Relaxed structures: Hf5In3

One point defect at a time was put into Hf5In3: In vacancy; Hf vacancy (8-fold site); Hf interstitial. The perfect cell has 32 atoms. Its lattice was held, and the atoms relaxed.

A neutral In vacancy in Hf5In3 (P63/mcm), 32-atom cell, relaxed in r2SCAN:
{"group": "Amm2", "cell": {"a": 11.552, "b": 14.56, "c": 8.406}, "sites": [["Hf", "2a", 0, 0, 0.235], ["Hf", "2b", 0.5, 0, 0.1938], ["Hf", "4c", 0.2477, 0, 0.7673], ["Hf", "4d", 0, 0.1191, 0.884], ["Hf", "4e", 0.5, 0.1099, 0.8662], ["Hf", "8f", 0.1289, 0.1691, 0.5062], ["Hf", "8f", 0.2488, 0.1158, 0.1162], ["Hf", "8f", 0.3793, 0.15, 0.5086], ["In", "2a", 0, 0, 0.6045], ["In", "4c", 0.2419, 0, 0.3928], ["In", "4d", 0, 0.1972, 0.2023], ["In", "4e", 0.5, 0.199, 0.1932], ["In", "8f", 0.2578, 0.2016, 0.8069]]}

A neutral In vacancy in Hf5In3 (P63/mcm), 32-atom cell, relaxed in PBEsol:
{"group": "Amm2", "cell": {"a": 11.421, "b": 14.459, "c": 8.348}, "sites": [["Hf", "2a", 0, 0, 0.1982], ["Hf", "2b", 0.5, 0, 0.2324], ["Hf", "4c", 0.2511, 0, 0.7675], ["Hf", "4d", 0, 0.1091, 0.8683], ["Hf", "4e", 0.5, 0.1187, 0.884], ["Hf", "8f", 0.1203, 0.1488, 0.5088], ["Hf", "8f", 0.2506, 0.1151, 0.1144], ["Hf", "8f", 0.3709, 0.1693, 0.5067], ["In", "2b", 0.5, 0, 0.6032], ["In", "4c", 0.2593, 0, 0.3919], ["In", "4d", 0, 0.1999, 0.1941], ["In", "4e", 0.5, 0.1973, 0.2028], ["In", "8f", 0.2412, 0.2025, 0.8064]]}

A neutral Hf vacancy (8-fold site) in Hf5In3 (P63/mcm), 32-atom cell, relaxed in r2SCAN:
{"group": "P312", "cell": {"a": 8.406, "c": 11.552}, "sites": [["Hf", "1d", "1/3", "2/3", 0.5], ["Hf", "1e", "2/3", "1/3", 0], ["Hf", "1f", "2/3", "1/3", 0.5], ["Hf", "2h", "1/3", "2/3", 0.2406], ["Hf", "2i", "2/3", "1/3", 0.2474], ["Hf", "6l", 0.2312, 0.0088, 0.1266], ["Hf", "6l", 0.2369, 0.0002, 0.6257], ["In", "6l", 0.0013, 0.3964, 0.3734], ["In", "6l", 0.0099, 0.4069, 0.8833]]}

A neutral Hf vacancy (8-fold site) in Hf5In3 (P63/mcm), 32-atom cell, relaxed in PBEsol:
{"group": "P312", "cell": {"a": 8.348, "c": 11.421}, "sites": [["Hf", "1a", 0, 0, 0], ["Hf", "1b", 0, 0, 0.5], ["Hf", "1f", "2/3", "1/3", 0.5], ["Hf", "2g", 0, 0, 0.2466], ["Hf", "2i", "2/3", "1/3", 0.2423], ["Hf", "6l", 0.0978, 0.4314, 0.6258], ["Hf", "6l", 0.1137, 0.4379, 0.1265], ["In", "6l", 0.334, 0.0634, 0.3731], ["In", "6l", 0.3449, 0.0758, 0.8845]]}

A neutral Hf interstitial in Hf5In3 (P63/mcm), 32-atom cell, relaxed in r2SCAN:
{"group": "P-62m", "cell": {"a": 8.406, "c": 11.552}, "sites": [["Hf", "1a", 0, 0, 0], ["Hf", "3f", 0, 0.3179, 0], ["Hf", "3g", 0, 0.2338, 0.5], ["Hf", "4h", "1/3", "2/3", 0.1265], ["Hf", "4h", "1/3", "2/3", 0.3781], ["Hf", "6i", 0, 0.7733, 0.2468], ["In", "3f", 0, 0.6471, 0], ["In", "3g", 0, 0.6054, 0.5], ["In", "6i", 0, 0.4009, 0.2573]]}

A neutral Hf interstitial in Hf5In3 (P63/mcm), 32-atom cell, relaxed in PBEsol:
{"group": "P-62m", "cell": {"a": 8.348, "c": 11.421}, "sites": [["Hf", "1a", 0, 0, 0], ["Hf", "3f", 0, 0.3194, 0], ["Hf", "3g", 0, 0.2328, 0.5], ["Hf", "4h", "1/3", "2/3", 0.1267], ["Hf", "4h", "1/3", "2/3", 0.378], ["Hf", "6i", 0, 0.7743, 0.2478], ["In", "3f", 0, 0.6485, 0], ["In", "3g", 0, 0.6048, 0.5], ["In", "6i", 0, 0.4011, 0.2578]]}
